Relaxed point defects in BeAl10N12Si5C4 (P3m1)

Each is one defect in a periodic cell, named by the atoms that it adds and removes. Nearby atoms may have rearranged, and its site needn't be the most stable one. Unless it was free, the lattice is the bulk crystal's, which may come from another functional.

Mg in place of one Al atom (Al29Be3C12MgN36Si15, charge +1), relaxed in r2SCAN:
96
Lattice="0 0 9.9053 9.2251 5.3261 0 0 10.6522 0" pbc="T T T"
Be 0.004 0.006 0.045
Al 1.556 2.654 -0.001
Al 4.605 2.664 0.002
Be 3.079 5.33 0.044
Al 6.151 5.334 0.001
Al 1.532 7.985 0.002
Al 4.617 7.989 0.001
Al 7.668 7.981 0.004
Al 3.071 10.66 0.002
Be 6.155 10.656 0.046
Al 9.224 10.675 0.004
Al 7.69 13.312 0.002
N 0 0.001 1.787
N 1.652 2.599 1.836
N 3.077 5.329 1.787
N 0 5.459 1.835
N 7.574 7.926 1.836
N 6.148 10.655 1.788
N 6.137 5.317 1.876
N 1.541 8.008 1.876
N 4.597 7.987 1.876
N 3.088 10.639 1.877
N 4.632 13.313 1.877
N 7.684 13.333 1.876
Mg 0.001 3.552 2.432
Al 3.083 3.579 2.394
Al 1.564 6.208 2.396
Al 4.581 6.198 2.401
Al 7.707 6.198 2.395
Al 0 8.916 2.401
Al 6.144 8.905 2.396
Al 1.519 11.523 2.395
Al 4.644 11.524 2.401
Al 7.662 11.534 2.397
Al 6.152 3.554 2.458
Al 3.075 8.877 2.458
N 3.083 3.645 4.347
N 6.152 3.556 4.333
N 1.62 6.179 4.348
N 4.541 6.175 4.345
N 7.764 6.17 4.347
N 3.076 8.882 4.333
N 0.003 8.966 4.346
N 6.145 8.971 4.348
N 1.464 11.496 4.347
N 4.688 11.502 4.346
N 7.609 11.506 4.348
N 0.002 3.556 4.44
Si 0.001 0.006 4.935
Al 4.631 2.679 4.949
Si 3.076 5.331 4.935
Al 1.557 8.002 4.95
Al 3.074 10.637 4.95
Si 6.153 10.656 4.936
Al 1.514 2.682 4.957
Al 0.001 5.303 4.957
Al 6.154 5.311 4.951
Al 4.597 8.005 4.951
Al 7.715 8.009 4.956
Al 7.671 13.329 4.951
C 0.002 0.003 6.838
C 3.076 5.329 6.837
C 6.15 10.655 6.838
C 6.146 5.331 6.944
C 1.534 7.995 6.942
C 4.613 7.99 6.944
C 3.079 10.657 6.942
C 4.614 13.313 6.941
C 7.69 13.318 6.944
C 1.549 2.659 6.959
C 0.001 5.343 6.958
C 7.679 7.985 6.957
Si 6.127 3.547 7.525
Si 3.055 3.553 7.55
Si 3.052 8.873 7.525
Si 9.199 8.873 7.531
Si 1.507 0.876 7.551
Si 1.52 6.21 7.551
Si 4.581 6.206 7.55
Si 7.666 6.203 7.55
Si 6.123 8.877 7.55
Si 4.593 11.534 7.552
Si 7.654 11.532 7.551
Si 9.201 14.205 7.55
N 3.083 3.614 9.301
N 6.147 3.551 9.3
N 1.59 6.193 9.302
N 4.567 6.19 9.31
N 7.731 6.177 9.302
N 3.072 8.878 9.3
N 6.136 8.937 9.302
N 9.223 8.878 9.312
N 1.482 11.498 9.303
N 4.65 11.518 9.311
N 7.623 11.517 9.304
N 9.222 14.248 9.309

Mg in place of one Al atom (Al29Be3C12MgN36Si15, atomic moments summing to 0.6 μB), loosely relaxed in r2SCAN:
96
Lattice="0 0 9.9053 9.2251 5.3261 0 0 10.6522 0" pbc="T T T"
Al 1.545 2.658 0.006
Be 3.075 5.343 0.027
Be 9.21 5.317 0.027
Be 6.155 10.649 0.025
N 3.08 5.332 1.781
N 6.153 10.65 1.789
N 9.223 15.97 1.781
N 1.546 2.658 1.902
N 0.003 5.336 1.864
N 6.153 5.329 1.868
N 1.536 7.985 1.869
N 4.621 7.987 1.863
N 7.68 7.981 1.864
N 3.081 10.653 1.865
N 4.615 13.309 1.865
N 7.693 13.309 1.863
Al 3.093 3.596 2.419
Al 1.572 6.193 2.406
Al 4.589 6.2 2.405
Al 7.722 6.194 2.406
Al 0 8.904 2.405
Al 6.152 8.91 2.408
Al 1.507 11.501 2.419
Al 4.646 11.521 2.405
Al 7.659 11.521 2.407
Al 3.079 8.872 2.451
Al 9.213 8.884 2.469
Al 6.157 14.202 2.451
N 3.188 3.701 4.328
N 1.621 6.169 4.348
N 4.56 6.196 4.346
N 7.769 6.164 4.348
N 3.084 8.855 4.326
N 9.133 8.93 4.316
N 6.134 8.967 4.349
N 1.463 11.367 4.328
N 4.684 11.499 4.349
N 7.6 11.509 4.348
N 6.173 14.206 4.326
N 9.215 14.256 4.347
Mg 1.544 2.659 4.895
Si 3.102 5.335 4.947
Si 0.005 10.624 4.948
Al 4.65 2.687 4.965
Al 6.157 5.307 4.97
Al 1.558 7.993 4.971
Al 4.6 8.001 4.978
Al 7.699 8.005 4.97
Al 3.072 10.607 4.965
Al 9.217 10.635 4.969
Si 6.148 10.653 4.957
Al 7.67 13.318 4.978
C 3.08 5.334 6.845
C 6.151 10.65 6.847
C 9.22 15.969 6.845
C 0.002 5.335 6.961
C 6.15 5.326 6.957
C 1.536 7.988 6.959
C 4.616 7.987 6.962
C 7.68 7.981 6.963
C 3.081 10.649 6.957
C 4.618 13.31 6.958
C 7.69 13.312 6.962
C 1.543 2.659 7.162
Si 3.131 3.59 7.541
Si 1.548 6.215 7.529
Si 4.615 6.215 7.529
Si 7.691 6.204 7.53
Si 0 8.874 7.53
Si 3.078 8.87 7.506
Si 6.146 8.883 7.53
Si 9.177 8.905 7.526
Si 1.531 11.472 7.541
Si 4.624 11.533 7.529
Si 7.68 11.54 7.529
Si 6.158 14.204 7.506
N 0 3.551 9.319
N 3.076 3.605 9.317
N 1.59 6.186 9.307
N 4.567 6.185 9.307
N 7.738 6.182 9.307
N 0.002 8.93 9.308
N 3.077 8.876 9.303
N 6.153 8.933 9.307
N 1.49 11.511 9.318
N 4.665 11.51 9.307
N 7.64 11.51 9.306
N 6.151 14.202 9.303
Al 0.002 5.344 9.886
Al 6.15 5.332 9.882
Al 1.532 7.985 9.883
Al 4.622 7.984 9.88
Al 7.673 7.978 9.886
Al 3.088 10.655 9.886
Al 4.616 13.302 9.886
Al 7.696 13.308 9.88

Mg in place of one Al atom (Al79Be8C32MgN96Si40, charge -1), relaxed in r2SCAN:
256
Lattice="0 -10.6522 -9.9053 0 -10.6522 9.9053 -12.3001 0 -9.9053" pbc="T T T"
Al -10.797 -9.8 -17.386
N -9.215 -12.451 -15.479
N -10.843 -9.944 -15.494
Si -12.292 -10.674 -14.85
Al -10.748 -13.306 -14.832
Al -9.24 -10.688 -14.831
Si -6.156 -10.649 -14.845
Mg -10.768 -7.987 -14.846
C -6.147 -10.655 -12.957
C -10.765 -13.317 -12.847
C -7.683 -13.318 -12.844
C -9.223 -10.652 -12.84
C -7.687 -7.992 -12.839
C -12.298 -5.32 -12.837
C -10.758 -7.992 -12.724
Si -12.298 -17.755 -12.299
Si -10.758 -15.091 -12.282
Si -9.225 -12.426 -12.299
Si -6.149 -12.422 -12.276
Si -10.77 -9.763 -12.264
Si -7.683 -9.768 -12.278
Si -4.618 -9.769 -12.276
Si -12.292 -7.106 -12.288
Si -9.23 -7.097 -12.263
Si -10.756 -4.441 -12.276
N -12.297 -17.756 -10.502
N -9.228 -17.699 -10.497
N -10.713 -15.12 -10.505
N -7.735 -15.121 -10.5
N -9.223 -12.434 -10.499
N -6.149 -12.372 -10.495
N -3.077 -12.425 -10.5
N -10.813 -9.818 -10.475
N -7.638 -9.794 -10.493
N -4.66 -9.793 -10.496
N -6.144 -7.102 -10.496
N -9.204 -7.031 -10.474
N -10.712 -4.463 -10.491
Al -10.754 -7.994 -9.964
Al -10.755 -18.645 -9.904
Al -12.298 -15.969 -9.93
Be -9.226 -15.977 -9.881
Al -10.77 -13.323 -9.928
Al -7.68 -13.323 -9.929
Al -4.62 -13.32 -9.927
Be -6.15 -10.652 -9.878
Be -0.002 -10.652 -9.881
Al -9.224 -10.649 -9.925
Al -3.073 -10.642 -9.926
Al -7.691 -7.993 -9.924
Al -4.601 -7.993 -9.927
Be -9.221 -5.321 -9.872
Al -10.77 -2.665 -9.927
N -9.222 -15.969 -8.123
N -6.148 -10.651 -8.11
N -0.007 -10.658 -8.123
N -9.224 -5.32 -8.103
N -10.756 -18.646 -8.009
N -7.687 -18.647 -8.041
N -12.299 -15.964 -8.048
N -6.152 -15.974 -8.031
N -10.767 -13.317 -8.033
N -7.681 -13.314 -8.035
N -4.619 -13.319 -8.032
N -1.538 -13.32 -8.036
N -9.221 -10.649 -8.028
N -3.077 -10.649 -8.033
N -10.758 -7.992 -8.047
N -7.688 -7.994 -8.028
N -4.608 -7.992 -8.033
N -1.549 -7.998 -8.047
N -6.148 -5.322 -8.031
N -10.768 -2.663 -8.031
N -7.68 -2.667 -8.034
Al -9.212 -17.707 -7.481
Al -10.731 -15.112 -7.496
Al -7.719 -15.104 -7.491
Al -4.585 -15.109 -7.496
Al -9.225 -12.43 -7.452
Al -6.15 -12.391 -7.497
Al -3.076 -12.428 -7.452
Al -0.005 -12.394 -7.493
Al -10.794 -9.781 -7.511
Al -7.656 -9.783 -7.497
Al -4.641 -9.781 -7.496
Al -1.505 -9.782 -7.495
Al -12.298 -7.103 -7.466
Al -9.227 -7.067 -7.511
Al -6.148 -7.103 -7.451
Al -3.071 -7.07 -7.491
Al -10.733 -4.452 -7.496
Al -7.715 -4.455 -7.496
Al -4.58 -4.458 -7.496
Al -6.151 -17.757 -7.448
Al -9.223 -1.774 -7.45
N -7.615 -20.459 -5.553
N -6.127 -17.751 -5.572
N -3.071 -17.67 -5.552
N -9.111 -17.595 -5.589
N -10.682 -15.129 -5.555
N -4.534 -15.132 -5.552
N -1.617 -15.14 -5.553
N -9.224 -12.424 -5.573
N -3.079 -12.431 -5.574
N -0.022 -12.376 -5.552
N -6.148 -12.334 -5.553
N -10.839 -9.806 -5.56
N -7.612 -9.807 -5.551
N -4.686 -9.805 -5.552
N -1.465 -9.816 -5.554
N -6.154 -7.103 -5.573
N -9.227 -7.017 -5.56
N -0.104 -7.042 -5.609
N -10.688 -4.487 -5.552
N -7.759 -4.488 -5.552
N -4.543 -4.478 -5.553
N -6.15 -1.689 -5.553
N -7.742 -15.098 -5.55
N -3.099 -7.012 -5.55
Al -7.666 -18.612 -4.924
Al -4.627 -18.631 -4.921
Si -9.203 -15.975 -4.945
Al -6.151 -15.997 -4.924
Si -3.076 -15.982 -4.938
Al -0.001 -16.002 -4.928
Al -10.741 -13.311 -4.925
Al -7.702 -13.293 -4.921
Al -4.596 -13.303 -4.922
Al -1.563 -13.314 -4.921
Al -9.227 -10.673 -4.927
Al -3.069 -10.674 -4.923
Si -6.146 -10.649 -4.939
Al -10.782 -7.978 -4.93
Al -7.672 -7.977 -4.926
Al -4.634 -7.976 -4.921
Al -1.518 -7.97 -4.924
Al -6.148 -5.351 -4.924
Al -0.007 -5.353 -4.925
Si -9.224 -5.329 -4.941
Si -3.076 -5.325 -4.939
Al -7.704 -2.658 -4.921
Al -4.594 -2.65 -4.924
C -3.077 -15.98 -3.052
C -6.152 -10.652 -3.052
C -12.299 -10.65 -3.056
C -9.224 -5.328 -3.054
C -9.223 -15.972 -3.047
C -0.004 -10.658 -3.048
C -3.074 -5.327 -3.05
C -4.609 -18.645 -2.939
C -1.539 -18.642 -2.944
C -6.151 -15.976 -2.938
C -0.001 -15.977 -2.944
C -10.764 -13.312 -2.942
C -7.686 -13.312 -2.938
C -4.618 -13.318 -2.939
C -1.539 -13.319 -2.938
C -3.08 -10.654 -2.938
C -9.227 -10.647 -2.943
C -10.76 -7.989 -2.947
C -7.691 -7.989 -2.942
C -4.612 -7.992 -2.938
C -1.543 -7.994 -2.931
C -6.148 -5.325 -2.941
C -4.613 -2.665 -2.94
C -1.535 -2.662 -2.94
Si -6.152 -17.756 -2.392
Si -3.076 -17.748 -2.372
Si -7.696 -15.094 -2.369
Si -4.61 -15.096 -2.37
Si -1.545 -15.094 -2.372
Si -9.226 -12.426 -2.394
Si -6.153 -12.421 -2.369
Si -3.077 -12.43 -2.392
Si -0.002 -12.42 -2.37
Si -10.768 -9.764 -2.371
Si -7.684 -9.767 -2.373
Si -4.619 -9.768 -2.371
Si -1.532 -9.77 -2.372
Si -9.227 -7.096 -2.37
Si -6.149 -7.102 -2.393
Si -3.072 -7.098 -2.369
Si -7.691 -4.442 -2.373
Si -4.604 -4.443 -2.371
Si -1.539 -4.442 -2.37
Si -3.074 -1.776 -2.393
N -1.489 -20.446 -0.599
N -3.073 -17.698 -0.595
N -7.732 -15.113 -0.587
N -4.562 -15.12 -0.59
N -1.587 -15.123 -0.595
N -9.226 -12.425 -0.596
N -6.148 -12.369 -0.59
N -3.077 -12.43 -0.593
N -0.003 -12.379 -0.588
N -10.812 -9.789 -0.593
N -7.639 -9.792 -0.596
N -4.662 -9.794 -0.59
N -1.49 -9.795 -0.586
N -6.152 -7.102 -0.596
N -0.018 -7.09 -0.572
N -3.081 -7.045 -0.587
N -4.566 -4.467 -0.59
N -1.59 -4.462 -0.588
N 0 -1.718 -0.595
Al -1.543 -18.648 -0.024
Al -6.15 -15.97 -0.022
Be -3.073 -15.981 0.029
Al -7.68 -13.316 -0.022
Al -4.621 -13.321 -0.021
Al -1.531 -13.325 -0.023
Be -6.152 -10.65 0.028
Be -0.002 -10.66 0.033
Al -9.226 -10.641 -0.021
Al -3.075 -10.644 -0.023
Al -7.696 -7.994 -0.021
Al -4.608 -7.994 -0.023
Al -1.549 -7.993 -0.02
Al -6.152 -5.319 -0.02
Be -3.076 -5.326 0.028
Al -0.002 -5.313 -0.019
Al -1.53 -2.665 -0.024
N -3.073 -15.98 1.797
N -6.151 -10.652 1.795
N -0.006 -10.656 1.801
N -3.078 -5.327 1.796
N -4.618 -13.319 1.873
N -1.535 -13.318 1.872
N -9.22 -10.651 1.864
N -3.077 -10.648 1.873
N -4.607 -7.993 1.871
N -1.547 -7.995 1.878
N -0.001 -5.315 1.879
Al -1.563 -15.11 2.414
Al -6.151 -12.391 2.409
Al -0.001 -12.396 2.408
Al -7.661 -9.78 2.409
Al -4.645 -9.782 2.408
Al -1.51 -9.783 2.409
Al -3.077 -7.068 2.408
Al -1.571 -4.456 2.408
Al -0.014 -17.746 2.466
Al -3.075 -12.429 2.452
N -3.078 -12.422 4.33
N 0.001 -7.103 4.323
N -1.626 -15.114 4.355
N -0.001 -12.342 4.353
N -4.688 -9.806 4.352
N -1.464 -9.808 4.354
Al -1.561 -13.302 4.983
Al -3.079 -10.673 4.98
Si 0.001 -10.654 4.963
Al -1.516 -7.977 4.978
C -3.075 -10.65 6.962
Si 0.001 -12.421 7.532
Si -1.533 -9.768 7.53
